Relaxed surfaces of Mo4S8BBr3 (P-6)

Miller indices refer to the conventional cell with roughly a = 6.3 Å, c = 9.9 Å. A slab's termination, or an adsorbate's site, needn't be the most stable one. Unless it was free, the lattice is the bulk crystal's, which may come from another functional.

A (0001) slab (2 B, 6 Br, 8 Mo and 16 S atoms), relaxed in r2SCAN+D3(BJ) with the first 12 atoms held:
32
Lattice="6.3437 0 0 -3.1719 5.4938 0 0 0 31.0449" pbc="T T F"
B 0 0 13.814
Br -0.931 1.653 13.814
Br 2.205 3.861 13.814
Br -1.275 5.473 13.814
S 0 0 17.234
S 3.181 0 17.23
S 1.581 2.739 17.23
S -1.591 2.755 17.23
Mo -0.006 1.833 18.785
Mo 3.172 1.831 18.785
Mo -1.581 4.583 18.785
Mo 1.587 4.572 18.785
S 0 0 7.282
S 3.175 0 7.281
S -1.587 2.749 7.281
S 1.585 2.745 7.281
Mo -0.003 1.832 8.836
Mo 3.172 1.831 8.836
Mo -1.584 4.58 8.836
Mo 1.587 4.575 8.836
S 0 0 10.388
S 3.179 0 10.391
S 1.583 2.741 10.391
S -1.589 2.753 10.391
S 0 0 20.337
S 3.181 0 20.339
S 1.581 2.739 20.339
S -1.59 2.755 20.339
B 0 0 23.803
Br -0.938 1.65 23.806
Br 2.212 3.856 23.806
Br -1.274 5.482 23.806
